Relaxed structures from a DFT study of W substituting for Si at the (112)[1-10] symmetric tilt grain boundary in C11b MoSi2

They can include metastable forms and reference structures, such as a clean host or a free molecule. Learned potentials proposed many of the starting structures, and made any amorphous part.

A slab (Mo56Si111W), relaxed in r2SCAN with the first 20 atoms held:
168
Lattice="9.056 0 0 4.528 9.0347 0 0 0 40.27" pbc="T T F"
Si 5.659 2.78 17.809
Si 10.187 2.78 17.809
Si 5.659 7.297 17.809
Si 10.187 7.297 17.809
Si 3.395 4.061 18.023
Si 7.923 4.061 18.023
Si 7.923 8.578 18.023
Si 12.451 8.578 18.023
Mo 1.131 0.563 19.155
Mo 5.659 0.563 19.155
Mo 5.659 5.081 19.155
Mo 10.187 5.081 19.155
Si 3.395 4.065 20.284
Si 7.923 4.065 20.284
Si 7.923 8.582 20.284
Si 12.451 8.582 20.284
Si 5.659 2.782 20.499
Si 10.187 2.782 20.499
Si 5.659 7.3 20.499
Si 10.187 7.3 20.499
Si 3.395 2.139 6.498
Si 7.923 2.139 6.498
Si 3.395 6.657 6.498
Si 7.923 6.657 6.498
Mo 5.659 2.81 7.292
Mo 10.187 2.81 7.292
Mo 5.66 7.327 7.292
Mo 10.188 7.327 7.292
Si 3.396 3.994 7.931
Si 7.924 3.994 7.931
Si 7.924 8.511 7.931
Si 12.452 8.511 7.931
Si 1.131 0.598 8.425
Si 5.66 0.598 8.425
Si 5.66 5.115 8.425
Si 10.188 5.115 8.425
Mo 3.396 1.732 9.191
Mo 7.923 1.732 9.191
Mo 3.396 6.25 9.191
Mo 7.923 6.25 9.191
Si 5.66 2.846 9.805
Si 10.188 2.846 9.805
Si 5.66 7.364 9.805
Si 10.188 7.364 9.805
Si 3.396 3.994 10.471
Si 7.923 3.994 10.471
Si 7.923 8.511 10.471
Si 12.451 8.511 10.471
Mo 1.131 0.601 11.131
Mo 5.659 0.601 11.131
Mo 5.66 5.119 11.131
Mo 10.188 5.119 11.131
Si 3.395 1.725 11.763
Si 7.923 1.725 11.763
Si 3.395 6.243 11.763
Si 7.923 6.243 11.763
Si 5.659 2.868 12.448
Si 10.187 2.868 12.448
Si 5.659 7.386 12.448
Si 10.187 7.386 12.448
Mo 3.395 3.997 13.074
Mo 7.923 3.997 13.074
Mo 7.923 8.514 13.074
Mo 12.451 8.514 13.074
Si 1.131 0.598 13.729
Si 5.659 0.598 13.729
Si 5.659 5.115 13.729
Si 10.187 5.115 13.729
Si 3.395 1.743 14.412
Si 7.923 1.743 14.412
Si 3.395 6.261 14.412
Si 7.923 6.261 14.412
Mo 5.659 2.867 15.065
Mo 10.187 2.867 15.065
Mo 5.659 7.384 15.064
Mo 10.187 7.384 15.064
Si 3.395 4.001 15.598
Si 7.923 4.001 15.598
Si 7.923 8.519 15.598
Si 12.451 8.519 15.598
Si 1.131 0.605 16.402
Si 5.659 0.605 16.402
Si 5.659 5.122 16.402
Si 10.187 5.122 16.402
Mo 3.395 1.738 16.956
Mo 7.923 1.738 16.956
Mo 3.395 6.256 16.955
Mo 7.923 6.256 16.955
Mo 3.395 1.742 21.355
Mo 7.923 1.742 21.355
Mo 3.395 6.26 21.355
Mo 7.923 6.26 21.355
Si 1.131 0.608 21.904
Si 5.659 0.608 21.902
Si 5.659 5.126 21.903
Si 10.187 5.125 21.902
Si 3.395 4.006 22.709
Si 7.923 4.006 22.709
Si 7.922 8.523 22.71
Si 12.452 8.523 22.71
Mo 5.659 2.871 23.247
Mo 10.187 2.871 23.246
Mo 5.659 7.389 23.248
Mo 10.187 7.388 23.246
Si 3.395 1.75 23.894
Si 7.923 1.75 23.894
Si 3.395 6.268 23.896
Si 7.923 6.268 23.896
Si 1.131 0.603 24.578
Si 5.659 0.603 24.572
Si 5.659 5.122 24.576
Si 10.187 5.121 24.57
Mo 3.395 4.006 25.239
Mo 7.922 4.006 25.239
Mo 7.924 8.522 25.241
Mo 12.45 8.522 25.241
Si 5.659 2.885 25.861
Si 10.187 2.882 25.856
Si 5.659 7.399 25.863
Si 10.187 7.4 25.86
Si 3.394 1.732 26.535
Si 7.923 1.732 26.535
Si 3.398 6.253 26.544
Si 7.919 6.253 26.544
Mo 1.131 0.616 27.178
Mo 5.659 0.617 27.18
Mo 5.659 5.136 27.185
Mo 10.187 5.132 27.179
Si 3.399 4.012 27.834
Si 7.919 4.012 27.834
Si 7.917 8.529 27.841
Si 12.457 8.529 27.841
Si 10.187 2.844 28.471
Si 5.659 2.866 28.508
Si 5.659 7.384 28.516
Si 10.187 7.38 28.503
Mo 3.386 1.742 29.132
Mo 7.931 1.742 29.131
Mo 3.396 6.252 29.142
Mo 7.921 6.251 29.142
Si 5.659 0.61 29.792
Si 5.659 5.149 29.837
Si 10.187 5.141 29.773
Si 1.131 0.614 29.891
Si 3.42 3.994 30.464
Si 7.898 3.994 30.464
Si 7.914 8.489 30.46
Si 12.46 8.488 30.46
Mo 5.659 2.854 31.086
Mo 10.187 2.851 31.071
Mo 5.659 7.418 31.104
Mo 10.187 7.367 31.081
Si 3.404 1.686 31.75
Si 7.913 1.686 31.749
Si 3.376 6.237 31.867
Si 7.942 6.236 31.866
Si 5.658 0.604 32.339
Si 10.187 5.115 32.334
Si 5.659 5.205 32.474
W 1.13 0.968 32.848
Mo 3.378 3.911 32.952
Mo 7.941 3.909 32.953
Mo 7.919 8.483 32.951
Mo 12.456 8.483 32.952
Si 5.659 7.584 33.707
Si 5.659 3.261 33.762
Si 10.187 7.852 33.829
Si 10.188 3.312 33.883
